Relaxed structures from a DFT study of the bcc Mo(110) / about 10 Å of melt-quenched Ti2ON / bcc Mo(110) junction

They can include metastable forms and reference structures, such as a clean host or a free molecule. Learned potentials proposed many of the starting structures, and made any amorphous part.

One of the parted halves (Mo60N13O16Ti27), relaxed in r2SCAN with the first 24 atoms held:
116
Lattice="8.9118 0 0 -4.4559 9.4524 0 0 0 44" pbc="T T F"
Mo 4.087 0.41 34.421
Mo 8.543 0.41 34.421
Mo 1.859 1.985 34.421
Mo 6.315 1.985 34.421
Mo -0.369 3.561 34.421
Mo 4.087 3.561 34.421
Mo 1.859 5.136 34.421
Mo 6.315 5.136 34.421
Mo -0.369 6.712 34.421
Mo 4.087 6.712 34.421
Mo -2.597 8.287 34.421
Mo 1.859 8.287 34.421
Mo 1.859 0.41 36.649
Mo 6.315 0.41 36.649
Mo -0.369 1.985 36.649
Mo 4.087 1.985 36.649
Mo 1.859 3.561 36.649
Mo 6.315 3.561 36.649
Mo -0.369 5.136 36.649
Mo 4.087 5.136 36.649
Mo -2.597 6.712 36.649
Mo 1.859 6.712 36.649
Mo -0.369 8.287 36.649
Mo 4.087 8.287 36.649
N -1.476 5.848 19.255
O -3.461 7.956 19.389
O 1.021 4.788 19.94
O 3.507 3.632 20.028
Ti -0.915 4.196 20.013
Ti 7.931 1.39 20.053
Ti 3.85 7.989 20.29
Ti 1.589 2.911 20.459
Ti 0.032 6.49 20.514
Ti -2.587 6.581 20.544
Ti -2.739 9.377 20.721
Ti 4.682 2.277 20.804
O 2.888 1.444 20.91
N 6.718 2.721 20.857
Ti 2.815 5.332 20.953
O -1.228 8.004 21.063
N 0.357 1.296 21.369
O 4.786 5.515 21.376
N -1.167 5.289 21.715
O 5.083 0.453 21.806
N -3.805 8.147 21.878
O 1.986 3.837 22.144
N 1.344 6.437 22.137
Ti 1.869 8.297 22.255
Ti 6.095 4.205 22.375
Ti -0.84 2.329 22.618
O 4.544 2.892 22.611
Ti 0.441 4.888 22.782
Ti -0.861 8.737 22.943
Ti 4.4 6.857 23.013
Ti 2.732 2.182 23.088
Ti 0.659 0.27 23.28
O 7.487 0.485 23.359
Ti 5.719 1.382 23.436
O 5.225 5.307 23.902
O -1.49 7.158 23.942
N 0.65 2.238 23.992
N 6.699 3.163 24.128
N 0.866 8.769 24.108
N 2.543 0.425 24.262
O 4.672 8.149 24.516
O 2.951 3.493 24.603
N 0.119 5.018 24.751
Ti -1.968 5.406 24.984
Ti 0.25 7.059 25.117
Ti 2.732 8.661 25.065
Ti 4.808 3.422 25.24
Ti -0.543 3.125 25.333
Ti -2.452 8.261 25.45
Ti 4.274 0.474 25.471
Ti 1.975 4.86 25.517
O 2.228 6.782 25.484
Ti 1.948 1.905 25.591
N 7.837 0.466 26.421
O 5.534 4.942 26.381
N -1.257 6.695 26.431
Mo 6.237 0.462 27.731
Mo -0.351 1.926 27.706
Mo 4.136 1.989 27.74
Mo 6.407 3.606 27.733
Mo -0.306 5.156 27.668
Mo 1.965 6.747 27.663
Mo -0.351 8.226 27.666
Mo 1.979 0.384 27.803
Mo 1.86 3.553 27.789
Mo 4.021 5.127 27.839
Mo -2.733 6.691 27.82
Mo 4.118 8.399 27.752
Mo -0.353 6.705 29.93
Mo 1.856 8.291 29.936
Mo 4.096 0.415 29.991
Mo 8.557 0.4 29.95
Mo 1.863 1.992 29.984
Mo 6.345 1.976 29.965
Mo -0.356 3.57 29.967
Mo 4.112 3.571 29.958
Mo 6.337 5.121 29.955
Mo 1.837 5.157 29.964
Mo 4.063 6.708 29.986
Mo -2.583 8.273 29.963
Mo 1.852 0.42 32.192
Mo 6.325 0.414 32.186
Mo -0.366 1.991 32.2
Mo 4.092 1.982 32.197
Mo 1.873 3.567 32.186
Mo 6.312 3.558 32.198
Mo -0.37 5.136 32.182
Mo 4.085 5.139 32.183
Mo -2.592 6.716 32.192
Mo 1.848 6.715 32.189
Mo -0.366 8.289 32.186
Mo 4.087 8.292 32.188

One of the parted halves (Mo60N13O16Ti27, net moment 1.8 μB), relaxed in r2SCAN with the first 24 atoms held:
116
Lattice="8.9118 0 0 -4.4559 9.4524 0 0 0 44" pbc="T T F"
Mo 4.087 0.41 34.421
Mo 8.543 0.41 34.421
Mo 1.859 1.985 34.421
Mo 6.315 1.985 34.421
Mo -0.369 3.561 34.421
Mo 4.087 3.561 34.421
Mo 1.859 5.136 34.421
Mo 6.315 5.136 34.421
Mo -0.369 6.712 34.421
Mo 4.087 6.712 34.421
Mo -2.597 8.287 34.421
Mo 1.859 8.287 34.421
Mo 1.859 0.41 36.649
Mo 6.315 0.41 36.649
Mo -0.369 1.985 36.649
Mo 4.087 1.985 36.649
Mo 1.859 3.561 36.649
Mo 6.315 3.561 36.649
Mo -0.369 5.136 36.649
Mo 4.087 5.136 36.649
Mo -2.597 6.712 36.649
Mo 1.859 6.712 36.649
Mo -0.369 8.287 36.649
Mo 4.087 8.287 36.649
N -1.472 5.842 19.246
O -3.455 7.971 19.375
Ti 7.947 1.372 20.032
O 3.525 3.623 20.039
Ti -0.913 4.193 20.012
O 1.012 4.792 19.965
Ti 3.823 8.025 20.236
Ti 1.604 2.937 20.481
Ti 0.035 6.495 20.504
Ti -2.589 6.6 20.505
Ti -2.751 9.393 20.72
Ti 4.685 2.285 20.786
N 6.734 2.715 20.847
O 2.886 1.45 20.939
Ti 2.866 5.368 21.012
O -1.244 8.011 21.053
O 4.855 5.529 21.338
N 0.374 1.323 21.365
N -1.172 5.292 21.701
O 5.097 0.442 21.798
N -3.845 8.177 21.862
N 1.268 6.471 22.137
O 1.983 3.85 22.162
Ti 1.885 8.29 22.254
Ti 6.118 4.185 22.37
Ti -0.839 2.315 22.625
O 4.551 2.887 22.606
Ti 0.421 4.893 22.777
Ti -0.861 8.74 22.934
Ti 4.43 6.821 22.985
Ti 2.734 2.185 23.094
Ti 0.661 0.26 23.284
O 7.489 0.47 23.356
Ti 5.716 1.373 23.429
O 5.259 5.293 23.888
O -1.491 7.162 23.938
N 0.648 2.233 23.996
N 6.699 3.139 24.126
N 0.858 8.774 24.114
N 2.543 0.422 24.266
O 4.668 8.139 24.513
O 2.962 3.49 24.611
N 0.116 5.019 24.754
Ti -1.961 5.411 24.994
Ti 0.253 7.06 25.109
Ti 2.736 8.662 25.072
Ti 4.823 3.412 25.238
Ti -0.544 3.126 25.333
Ti -2.458 8.256 25.445
Ti 4.27 0.471 25.476
Ti 1.976 4.859 25.511
O 2.228 6.783 25.483
Ti 1.947 1.904 25.594
N 7.839 0.467 26.418
O 5.53 4.942 26.377
N -1.255 6.699 26.431
Mo 6.238 0.461 27.732
Mo -0.351 1.926 27.706
Mo 4.137 1.989 27.742
Mo 6.406 3.607 27.732
Mo -0.306 5.156 27.669
Mo 1.965 6.746 27.661
Mo -0.352 8.225 27.666
Mo 1.978 0.384 27.804
Mo 1.859 3.554 27.789
Mo 4.021 5.127 27.839
Mo -2.733 6.692 27.82
Mo 4.118 8.398 27.752
Mo -0.352 6.705 29.93
Mo 1.856 8.29 29.935
Mo 4.096 0.415 29.991
Mo 8.557 0.4 29.95
Mo 1.862 1.993 29.985
Mo 6.345 1.976 29.965
Mo -0.357 3.57 29.967
Mo 4.112 3.571 29.958
Mo 6.337 5.121 29.955
Mo 1.837 5.157 29.964
Mo 4.063 6.707 29.985
Mo -2.583 8.273 29.964
Mo 1.853 0.42 32.192
Mo 6.325 0.414 32.186
Mo -0.366 1.991 32.201
Mo 4.091 1.982 32.197
Mo 1.873 3.567 32.186
Mo 6.312 3.558 32.198
Mo -0.369 5.136 32.182
Mo 4.085 5.139 32.183
Mo -2.592 6.715 32.191
Mo 1.848 6.715 32.189
Mo -0.366 8.289 32.186
Mo 4.087 8.292 32.188

One of the parted halves (Mo60), relaxed in r2SCAN with the first 24 atoms held:
60
Lattice="8.9118 0 0 -4.4559 9.4524 0 0 0 44" pbc="T T F"
Mo 2.228 0 6.5
Mo 6.684 0 6.5
Mo 0 1.575 6.5
Mo 4.456 1.575 6.5
Mo 2.228 3.151 6.5
Mo 6.684 3.151 6.5
Mo 0 4.726 6.5
Mo 4.456 4.726 6.5
Mo -2.228 6.302 6.5
Mo 2.228 6.302 6.5
Mo 0 7.877 6.5
Mo 4.456 7.877 6.5
Mo 0 0 8.728
Mo 4.456 0 8.728
Mo 2.228 1.575 8.728
Mo 6.684 1.575 8.728
Mo 0 3.151 8.728
Mo 4.456 3.151 8.728
Mo -2.228 4.726 8.728
Mo 2.228 4.726 8.728
Mo 0 6.302 8.728
Mo 4.456 6.302 8.728
Mo -2.228 7.877 8.728
Mo 2.228 7.877 8.728
Mo 0 1.575 10.959
Mo 4.455 1.575 10.959
Mo 2.228 3.149 10.959
Mo 6.684 3.149 10.959
Mo 0 4.725 10.959
Mo 4.456 4.726 10.959
Mo -2.228 6.3 10.959
Mo 2.227 6.3 10.958
Mo 0 7.876 10.959
Mo 4.455 7.876 10.959
Mo -2.228 9.451 10.959
Mo 2.228 9.451 10.959
Mo 2.227 1.574 13.2
Mo 6.683 1.574 13.2
Mo 0 3.148 13.2
Mo 4.456 3.148 13.2
Mo 2.227 4.725 13.2
Mo 6.684 4.725 13.2
Mo 0 6.299 13.2
Mo 4.455 6.299 13.199
Mo -2.229 7.875 13.199
Mo 2.228 7.876 13.199
Mo -0.001 9.451 13.2
Mo 4.456 9.45 13.2
Mo -0.001 1.572 15.324
Mo 4.456 1.572 15.324
Mo 2.227 3.148 15.325
Mo 6.684 3.148 15.325
Mo 0 4.724 15.324
Mo 4.455 4.723 15.324
Mo -2.229 6.299 15.324
Mo 2.227 6.3 15.325
Mo -0.001 7.874 15.324
Mo 4.456 7.874 15.324
Mo -2.228 9.449 15.325
Mo 2.227 9.449 15.325

One of the parted halves (Mo60N19O19Ti38), relaxed in r2SCAN with the first 24 atoms held:
136
Lattice="8.9118 0 0 -4.4559 9.4524 0 0 0 44" pbc="T T F"
Mo 0.553 1.182 34.457
Mo 5.009 1.182 34.457
Mo 2.781 2.757 34.457
Mo 7.237 2.757 34.457
Mo 0.553 4.333 34.457
Mo 5.009 4.333 34.457
Mo -1.675 5.908 34.457
Mo 2.781 5.908 34.457
Mo 0.553 7.484 34.457
Mo 5.009 7.484 34.457
Mo -1.675 9.059 34.457
Mo 2.781 9.059 34.457
Mo 2.781 1.182 36.685
Mo 7.237 1.182 36.685
Mo 0.553 2.757 36.685
Mo 5.009 2.757 36.685
Mo -1.675 4.333 36.685
Mo 2.781 4.333 36.685
Mo 0.553 5.908 36.685
Mo 5.009 5.908 36.685
Mo -1.675 7.484 36.685
Mo 2.781 7.484 36.685
Mo -3.903 9.059 36.685
Mo 0.553 9.059 36.685
O 6.764 3.263 16.904
O 1.451 8.901 16.998
O 3.94 1.528 17.056
O -3.731 9.398 17.197
Ti 4.903 3.132 17.268
Ti -1.895 5.111 17.439
Ti 3.326 8.525 17.578
Ti 0.571 7.415 17.767
Ti -2.653 7.891 17.803
N 2.395 6.576 17.907
Ti 2.323 1.123 18.062
Ti -0.548 2.434 18.11
O 3.508 4.082 18.223
Ti 1.564 4.654 18.181
Ti 4.3 5.866 18.229
Ti 5.231 0.699 18.39
O 7.379 0.818 18.469
O -0.632 4.298 18.75
N -2.82 6.165 19.009
N 1.271 2.619 19.057
O -2.632 9.031 19.437
N 3.643 1.315 19.654
O 0.472 7.168 19.718
Ti -1.024 5.966 19.806
Ti 2.486 6.98 20.012
Ti 2.694 3.963 20.286
Ti -0.745 8.703 20.26
O 5.687 0.002 20.432
Ti 7.528 0.765 20.476
Ti -3.503 7.442 20.47
Ti -0.237 3.335 20.592
Ti 1.843 1.348 20.693
Ti 4.857 1.741 21.164
N 6.879 2.488 21.314
N 2.43 5.624 21.438
N 3.503 8.181 21.409
N -0.884 5.06 21.572
N 1.372 3.089 21.749
O 4.297 3.543 21.754
O -2.63 9.08 21.882
N 5.567 6.216 22.083
O -0.215 8.026 22.132
Ti 6.227 4.182 22.151
Ti 1.697 8.592 22.426
Ti 1.018 4.912 22.59
Ti -1.542 6.663 22.623
Ti 3.647 6.5 22.655
Ti -4.359 9.346 22.698
O 5.23 0.955 23.027
Ti 2.855 2.883 23.021
Ti 3.37 0.132 23.076
Ti 7.069 1.765 23.298
N 2.026 7.253 23.82
N 6.644 3.71 23.972
O -0.357 5.723 23.981
N 2.053 4.338 24.114
N 2.204 1.273 24.269
O -1.839 7.877 24.283
O 4.38 8.647 24.426
O 4.38 5.901 24.459
O 4.194 2.988 24.562
Ti 0.049 7.237 25.141
Ti 0.271 1.057 25.348
Ti -0.808 4.298 25.284
Ti 2.594 5.839 25.312
Ti 2.474 8.709 25.262
N 0.333 9.2 25.337
N 7.172 1.232 25.398
Ti 5.234 1.599 25.438
Ti 5.191 4.433 25.496
Ti 5.341 7.327 25.545
Ti 2.465 2.945 25.622
N 0.436 2.948 25.688
Ti -1.621 9.381 25.7
N -2.403 5.818 26.369
N 1.515 7.252 26.437
Mo 7.217 1.227 27.601
Mo 0.563 9.018 27.634
Mo 0.472 2.856 27.702
Mo 0.616 5.935 27.703
Mo -1.693 7.386 27.738
Mo 4.993 2.785 27.844
Mo -1.708 4.411 27.823
Mo 2.791 4.374 27.842
Mo 2.951 7.51 27.823
Mo -3.862 9.084 27.759
Mo 2.763 1.235 27.867
Mo 4.94 5.898 27.877
Mo 0.526 1.188 29.979
Mo 5.027 1.17 29.967
Mo 7.237 2.733 29.999
Mo 2.751 2.757 30.017
Mo 0.532 4.334 30.025
Mo 5.014 4.331 30.047
Mo -1.661 5.911 30.018
Mo 2.763 5.913 30.022
Mo 0.563 7.486 29.959
Mo 5.053 7.503 30.027
Mo -1.649 9.058 29.996
Mo 2.772 9.07 29.963
Mo 2.779 1.181 32.214
Mo 7.234 1.185 32.219
Mo 0.547 2.758 32.229
Mo 5.005 2.752 32.234
Mo -1.676 4.335 32.238
Mo 2.781 4.333 32.237
Mo 0.553 5.908 32.228
Mo 5.012 5.915 32.227
Mo -1.659 7.491 32.227
Mo 2.78 7.49 32.217
Mo -3.907 9.07 32.22
Mo 0.557 9.06 32.216

One of the parted halves (Mo60N19O19Ti38, net moment 3.2 μB), relaxed in r2SCAN with the first 24 atoms held:
136
Lattice="8.9118 0 0 -4.4559 9.4524 0 0 0 44" pbc="T T F"
Mo 0.553 1.182 34.457
Mo 5.009 1.182 34.457
Mo 2.781 2.757 34.457
Mo 7.237 2.757 34.457
Mo 0.553 4.333 34.457
Mo 5.009 4.333 34.457
Mo -1.675 5.908 34.457
Mo 2.781 5.908 34.457
Mo 0.553 7.484 34.457
Mo 5.009 7.484 34.457
Mo -1.675 9.059 34.457
Mo 2.781 9.059 34.457
Mo 2.781 1.182 36.685
Mo 7.237 1.182 36.685
Mo 0.553 2.757 36.685
Mo 5.009 2.757 36.685
Mo -1.675 4.333 36.685
Mo 2.781 4.333 36.685
Mo 0.553 5.908 36.685
Mo 5.009 5.908 36.685
Mo -1.675 7.484 36.685
Mo 2.781 7.484 36.685
Mo -3.903 9.059 36.685
Mo 0.553 9.059 36.685
O 6.806 3.298 16.879
O 1.463 8.926 16.983
O 4.011 1.53 17.066
Ti 4.944 3.17 17.202
O -3.789 9.413 17.169
Ti -1.86 5.169 17.412
Ti 3.316 8.541 17.58
Ti -2.72 7.925 17.741
Ti 0.625 7.428 17.773
N 2.418 6.583 17.89
Ti 2.401 1.11 18.069
Ti -0.501 2.43 18.061
Ti 1.562 4.633 18.158
Ti 4.312 5.882 18.231
O 3.584 4.079 18.263
Ti 5.281 0.696 18.419
O 7.376 0.856 18.49
O -0.663 4.259 18.767
N -2.771 6.195 18.975
N 1.301 2.64 19.05
O -2.595 9.03 19.404
N 3.692 1.346 19.685
O 0.471 7.186 19.742
Ti -0.963 5.951 19.804
Ti 2.52 6.984 19.993
Ti 2.74 3.948 20.249
Ti -0.728 8.725 20.324
O 1.254 9.439 20.439
Ti 7.581 0.714 20.504
Ti -3.441 7.441 20.461
Ti -0.211 3.316 20.597
Ti 1.859 1.357 20.676
Ti 4.898 1.717 21.215
N 6.899 2.469 21.274
N 2.462 5.609 21.403
N 3.575 8.172 21.401
N -0.822 5.048 21.585
N 1.419 3.102 21.718
O 4.309 3.532 21.754
O -2.557 9.074 21.84
Ti 6.257 4.181 22.112
N 5.641 6.205 22.056
O -0.171 7.996 22.177
Ti 1.751 8.554 22.411
Ti 1.066 4.933 22.581
Ti 3.71 6.468 22.594
Ti -1.47 6.628 22.668
Ti -4.276 9.346 22.71
Ti 2.863 2.859 23.024
Ti 3.413 0.096 23.116
O 5.248 0.936 23.066
Ti 7.072 1.747 23.287
N 2.18 7.222 23.725
N 6.637 3.691 23.913
N 2.081 4.313 24.097
O -0.308 5.712 24.073
N 2.173 1.274 24.234
O -1.939 7.867 24.275
O 4.388 5.89 24.447
O 4.34 8.664 24.432
O 4.203 2.96 24.566
Ti -0.859 4.209 25.229
Ti 2.384 8.637 25.222
Ti 0.204 1.054 25.338
Ti 2.568 5.845 25.251
N 0.223 9.088 25.308
N 7.11 1.189 25.382
Ti 5.169 1.517 25.435
Ti 5.172 4.418 25.494
Ti -0.36 7.134 25.479
Ti 5.293 7.34 25.546
Ti 2.459 2.934 25.62
N 0.439 2.941 25.68
Ti -1.708 9.433 25.699
N -2.317 5.851 26.302
N 1.417 7.172 26.396
Mo 7.188 1.218 27.576
Mo 0.542 9 27.631
Mo 0.472 2.852 27.695
Mo 5.007 2.794 27.828
Mo -1.678 4.448 27.788
Mo 2.816 4.363 27.84
Mo 0.661 5.9 27.804
Mo 4.966 5.913 27.836
Mo -1.715 7.442 27.79
Mo 2.913 7.493 27.779
Mo -3.897 9.098 27.766
Mo 2.761 1.243 27.868
Mo 0.52 1.187 29.974
Mo 5.027 1.169 29.961
Mo 7.242 2.734 29.987
Mo 2.759 2.759 30.015
Mo 0.541 4.324 30.038
Mo 5.026 4.335 30.029
Mo -1.665 5.901 30.034
Mo 2.779 5.914 30.018
Mo 0.555 7.494 29.974
Mo 5.032 7.5 30.014
Mo -1.658 9.068 30.01
Mo 2.762 9.063 29.953
Mo 2.777 1.182 32.217
Mo 7.232 1.186 32.215
Mo 0.547 2.758 32.227
Mo 5.007 2.753 32.228
Mo -1.676 4.333 32.238
Mo 2.787 4.334 32.235
Mo 0.557 5.91 32.233
Mo 5.01 5.913 32.228
Mo -1.666 7.489 32.228
Mo 2.78 7.493 32.215
Mo -3.912 9.068 32.219
Mo 0.558 9.062 32.222
